Relaxed structures from a DFT study of the CsCl-type RuAl(110) / 7.9 H atoms per nm² / CsCl-type RuAl(110) junction

They can include metastable forms and reference structures, such as a clean host or a free molecule. Learned potentials proposed many of the starting structures, and made any amorphous part.

One of the parted halves (30 Al, 3 H and 30 Ru atoms), relaxed in r2SCAN with the first 20 atoms held:
63
Lattice="7.3069 0 0 2.4356 8.6113 0 0 0 33" pbc="T T F"
Ru 3.653 0 6.5
Al 6.089 0.861 6.5
Ru 1.218 1.722 6.5
Al 3.653 2.583 6.5
Ru 6.089 3.445 6.5
Al 1.218 4.306 6.5
Ru 3.653 5.167 6.5
Al 6.089 6.028 6.5
Ru 8.525 6.889 6.5
Al 3.653 7.75 6.5
Ru 0 0 8.609
Al 2.436 0.861 8.609
Ru 4.871 1.722 8.609
Al 7.307 2.583 8.609
Ru 2.436 3.445 8.609
Al 4.871 4.306 8.609
Ru 7.307 5.167 8.609
Al 2.436 6.028 8.609
Ru 4.871 6.889 8.609
Al 7.307 7.75 8.609
Ru 3.652 0 10.709
Al 6.089 0.859 10.705
Ru 1.217 1.722 10.707
Al 3.653 2.583 10.707
Ru 6.089 3.442 10.707
Al 8.524 4.305 10.705
Ru 3.653 5.165 10.708
Al 6.089 6.027 10.708
Ru 8.524 6.888 10.708
Al 3.652 7.75 10.708
Ru 7.303 0.002 12.823
Al 2.433 0.861 12.819
Ru 4.871 1.719 12.82
Al 7.307 2.582 12.821
Ru 2.434 3.445 12.82
Al 4.874 4.303 12.816
Ru 7.311 5.163 12.821
Al 2.434 6.03 12.818
Ru 4.871 6.889 12.819
Al 7.306 7.747 12.819
Al 6.08 0.858 14.945
Ru 1.216 1.718 14.915
Al 3.651 2.578 14.925
Ru 6.091 3.44 14.91
Al 1.222 4.3 14.943
Ru 3.655 5.164 14.899
Al 6.093 6.017 14.928
Ru 8.519 6.885 14.908
Al 3.64 7.748 14.927
Ru 6.081 8.606 14.908
Al 2.391 0.816 16.989
Al 7.296 2.557 16.97
Al 4.897 4.317 16.985
Al 2.445 6.016 16.976
Ru 4.858 6.874 17.005
Al 7.264 7.727 16.978
Ru 4.826 1.736 17.106
Ru 2.47 3.412 17.104
Ru 7.329 5.15 17.067
Ru 9.7 8.594 17.067
H 5.835 0.59 18.033
H 8.332 3.944 18.02
H 3.396 2.232 18.122

One of the parted halves (20 Al, 2 H and 20 Ru atoms), relaxed in r2SCAN with the first 20 atoms held:
42
Lattice="7.3069 0 0 2.4356 8.6113 0 0 0 33" pbc="T T F"
Al 6.081 0.854 23.511
Ru 1.21 1.715 23.511
Al 3.646 2.576 23.511
Ru 6.081 3.437 23.511
Al 8.517 4.298 23.511
Ru 3.646 5.159 23.511
Al 6.081 6.02 23.511
Ru 8.517 6.882 23.511
Al 3.646 7.743 23.511
Ru 6.081 8.604 23.511
Al 2.428 0.854 25.62
Ru 4.864 1.715 25.62
Al 7.299 2.576 25.62
Ru 2.428 3.437 25.62
Al 4.864 4.298 25.62
Ru 7.299 5.159 25.62
Al 2.428 6.02 25.62
Ru 4.864 6.882 25.62
Al 7.299 7.743 25.62
Ru 9.735 8.604 25.62
H 2.625 1.129 18.292
H 7.098 2.297 18.294
Ru 1.211 1.716 19.23
Ru 6.104 3.44 19.267
Al 1.238 4.323 19.35
Ru 3.677 5.148 19.322
Ru 8.487 6.895 19.322
Al 3.619 7.72 19.349
Ru 6.06 8.604 19.267
Al 6.059 0.847 19.354
Al 3.669 2.585 19.354
Al 6.082 6.022 19.356
Al 2.425 0.85 21.402
Ru 4.864 1.716 21.427
Al 7.303 2.58 21.403
Ru 2.432 3.438 21.424
Al 4.873 4.295 21.421
Ru 7.305 5.163 21.434
Al 2.428 6.021 21.41
Ru 4.859 6.879 21.434
Al 7.291 7.748 21.421
Ru 9.731 8.604 21.424

One of the parted halves (30 Al, 2 H and 30 Ru atoms), relaxed in r2SCAN with the first 20 atoms held:
62
Lattice="7.3069 0 0 2.4356 8.6113 0 0 0 33" pbc="T T F"
Ru 3.653 0 6.5
Al 6.089 0.861 6.5
Ru 1.218 1.722 6.5
Al 3.653 2.583 6.5
Ru 6.089 3.445 6.5
Al 1.218 4.306 6.5
Ru 3.653 5.167 6.5
Al 6.089 6.028 6.5
Ru 8.525 6.889 6.5
Al 3.653 7.75 6.5
Ru 0 0 8.609
Al 2.436 0.861 8.609
Ru 4.871 1.722 8.609
Al 7.307 2.583 8.609
Ru 2.436 3.445 8.609
Al 4.871 4.306 8.609
Ru 7.307 5.167 8.609
Al 2.436 6.028 8.609
Ru 4.871 6.889 8.609
Al 7.307 7.75 8.609
Ru 3.653 -0.001 10.708
Al 6.09 0.859 10.705
Ru 1.218 1.721 10.707
Al 3.653 2.583 10.707
Ru 6.089 3.442 10.709
Al 1.217 4.305 10.705
Ru 3.652 5.168 10.709
Al 6.088 6.027 10.707
Ru 8.523 6.889 10.707
Al 3.651 7.75 10.705
Al 2.433 0.863 12.819
Ru 4.874 1.718 12.82
Al 7.308 2.581 12.818
Ru 2.434 3.445 12.82
Al 4.87 4.304 12.816
Ru 7.305 5.163 12.819
Al 2.432 6.027 12.819
Ru 4.865 6.89 12.82
Al 7.307 7.746 12.818
Ru 2.434 8.61 12.825
Al 6.088 0.857 14.945
Ru 1.215 1.721 14.912
Al 3.657 2.579 14.922
Ru 6.088 3.443 14.904
Al 8.522 4.303 14.937
Ru 3.649 5.163 14.905
Al 6.08 6.027 14.922
Ru 8.522 6.885 14.912
Al 3.649 7.749 14.945
Ru 6.086 8.608 14.902
Al 2.449 0.856 16.973
Al 7.331 2.619 16.981
Ru 2.464 3.417 17.021
Al 4.869 4.302 16.981
Ru 7.274 5.188 17.021
Al 2.406 5.986 16.981
Al 7.287 7.748 16.973
Ru 4.887 1.721 17.074
Ru 4.85 6.882 17.072
Ru 9.739 8.608 17.113
H 6.29 1.16 18.035
H 3.443 7.443 18.032

One of the parted halves (20 Al, 3 H and 20 Ru atoms), relaxed in r2SCAN with the first 20 atoms held:
43
Lattice="7.3069 0 0 2.4356 8.6113 0 0 0 33" pbc="T T F"
Al 6.081 0.854 23.511
Ru 1.21 1.715 23.511
Al 3.646 2.576 23.511
Ru 6.081 3.437 23.511
Al 8.517 4.298 23.511
Ru 3.646 5.159 23.511
Al 6.081 6.02 23.511
Ru 8.517 6.882 23.511
Al 3.646 7.743 23.511
Ru 6.081 8.604 23.511
Al 2.428 0.854 25.62
Ru 4.864 1.715 25.62
Al 7.299 2.576 25.62
Ru 2.428 3.437 25.62
Al 4.864 4.298 25.62
Ru 7.299 5.159 25.62
Al 2.428 6.02 25.62
Ru 4.864 6.882 25.62
Al 7.299 7.743 25.62
Ru 9.735 8.604 25.62
H 7.068 2.274 18.213
H 2.635 1.202 18.311
H 4.66 3.929 18.31
Ru 1.175 1.735 19.235
Ru 6.119 3.418 19.233
Al 6.04 0.827 19.339
Al 1.247 4.317 19.344
Ru 3.678 5.158 19.273
Ru 8.514 6.879 19.339
Ru 6.047 8.599 19.274
Al 3.648 2.571 19.37
Al 6.102 6.022 19.362
Al 3.617 7.738 19.354
Al 2.419 0.85 21.402
Ru 4.862 1.716 21.422
Al 7.301 2.577 21.415
Ru 2.434 3.435 21.425
Al 4.872 4.3 21.404
Ru 7.309 5.161 21.434
Al 2.437 6.015 21.415
Ru 4.861 6.882 21.434
Al 7.288 7.748 21.417
Ru 9.724 8.602 21.43
